Relaxed structures: Im-3m Li(110) on I4/mmm Pt2Si(101)

8 cells of Li(110) on 5 of Pt2Si(101), with [001] along [10-1]; the film is strained by +2.8% and +0.2% in the plane and −1.6% along its normal. The learned potential PET-MAD placed the film on the substrate, for up to three pairs of terminations. DFT then relaxed up to 6 Å on each side of the interface, with the rest of the substrate held and the rest of the film rigid, and the same atoms of each slab alone.

The interface (Li40Pt40Si20), relaxed in r2SCAN+rVV10:
100
Lattice="0 7.1388 0 -9.8447 3.5694 0 0 0 35.84" pbc="T T F"
Pt -1.972 1.586 6.972
Pt -7.878 5.156 6.972
Pt -3.941 5.156 6.972
Pt -0.003 5.156 6.972
Pt -5.91 8.725 6.972
Si -0.001 0.376 7.452
Si -5.908 3.946 7.452
Si -1.97 3.946 7.452
Si -7.877 7.515 7.452
Si -3.939 7.515 7.452
Pt -3.939 2.788 8.412
Pt -0.002 2.788 8.412
Pt -5.909 6.358 8.412
Pt -1.971 6.358 8.412
Pt -7.877 9.927 8.412
Pt -0.001 0.417 9.988
Pt -5.908 3.987 9.988
Pt -1.97 3.987 9.988
Pt -7.876 7.556 9.988
Pt -3.939 7.556 9.988
Si -3.938 2.768 10.82
Si -0.001 2.768 10.82
Si -5.907 6.337 10.82
Si -1.969 6.337 10.82
Si -7.876 9.907 10.82
Pt -1.969 1.553 11.625
Pt -7.876 5.122 11.625
Pt -3.938 5.122 11.625
Pt 0 5.122 11.625
Pt -5.907 8.691 11.625
Pt -3.938 2.639 13.268
Pt 0 2.639 13.268
Pt -5.907 6.208 13.268
Pt -1.969 6.208 13.268
Pt -7.876 9.778 13.268
Si -1.964 1.434 14.067
Si -7.866 4.999 14.086
Si -3.925 4.992 14.086
Si -0.013 4.988 14.074
Si -5.914 8.566 14.064
Pt -9.835 3.784 14.883
Pt -5.894 3.797 14.909
Pt -1.971 3.777 14.932
Pt -7.897 7.356 14.9
Pt -3.937 7.356 14.889
Pt -1.936 1.399 16.481
Pt -7.864 4.987 16.507
Pt -3.901 4.998 16.519
Pt -0.035 4.989 16.51
Pt -5.932 8.546 16.467
Si -0.024 0.207 17.354
Si -5.896 3.814 17.4
Si -7.869 7.404 17.39
Si -3.933 7.351 17.353
Si -1.937 3.823 17.556
Pt -3.937 2.564 17.932
Pt -9.801 6.157 18.097
Pt -5.895 6.196 18.107
Pt -7.889 9.769 18.079
Pt -1.988 6.223 18.227
Li -2.009 1.576 19.245
Li -0.045 4.949 19.218
Li -5.924 8.725 19.327
Li -3.843 4.602 19.364
Li -9.376 4.114 19.75
Li -6.671 4.355 19.762
Li -7.891 6.787 19.83
Li -4.01 7.078 19.838
Li -0.838 3.213 21.241
Li -1.453 6.603 21.344
Li -8.277 9.05 21.625
Li -3.497 1.719 21.942
Li -5.925 6.691 21.873
Li -5.862 3.258 22.101
Li -3.491 4.969 22.127
Li -8.502 5.068 22.209
Li -1.032 1.499 24.286
Li -8.416 3.284 24.286
Li -3.493 3.284 24.286
Li -5.954 5.069 24.286
Li -1.032 5.069 24.286
Li -8.416 6.853 24.286
Li -3.493 6.853 24.286
Li -5.954 8.638 24.286
Li -3.496 1.502 26.673
Li -5.957 3.286 26.673
Li -1.035 3.286 26.673
Li -8.418 5.071 26.673
Li -3.496 5.071 26.673
Li -5.957 6.856 26.673
Li -1.035 6.856 26.673
Li -8.418 8.64 26.673
Li -1.043 1.504 29.008
Li -8.427 3.288 29.008
Li -3.504 3.288 29.008
Li -5.966 5.073 29.008
Li -1.043 5.073 29.008
Li -8.427 6.858 29.008
Li -3.504 6.858 29.008
Li -5.966 8.642 29.008

The strained slab of Im-3m Li(110) alone (Li40), relaxed in r2SCAN+rVV10:
40
Lattice="0 7.1388 0 -9.8447 3.5694 0 0 0 23.04" pbc="T T F"
Li -1.027 1.498 6.801
Li -8.41 3.283 6.801
Li -3.488 3.283 6.801
Li -5.949 5.068 6.801
Li -1.027 5.068 6.801
Li -8.41 6.853 6.801
Li -3.488 6.853 6.801
Li -5.949 8.637 6.801
Li -3.479 1.496 9.135
Li -5.94 3.281 9.135
Li -1.018 3.281 9.135
Li -8.402 5.065 9.135
Li -3.479 5.065 9.135
Li -5.94 6.85 9.135
Li -1.018 6.85 9.135
Li -8.402 8.635 9.135
Li -1.014 1.493 11.517
Li -8.398 3.278 11.517
Li -3.475 3.278 11.517
Li -5.937 5.063 11.517
Li -1.014 5.063 11.517
Li -8.398 6.847 11.517
Li -3.475 6.847 11.517
Li -5.937 8.632 11.517
Li -3.478 1.496 13.904
Li -5.939 3.28 13.904
Li -1.017 3.28 13.904
Li -8.401 5.065 13.904
Li -3.478 5.065 13.904
Li -5.939 6.85 13.904
Li -1.017 6.85 13.904
Li -8.401 8.634 13.904
Li -1.026 1.498 16.239
Li -8.409 3.282 16.239
Li -3.487 3.282 16.239
Li -5.948 5.067 16.239
Li -1.026 5.067 16.239
Li -8.409 6.852 16.239
Li -3.487 6.852 16.239
Li -5.948 8.636 16.239
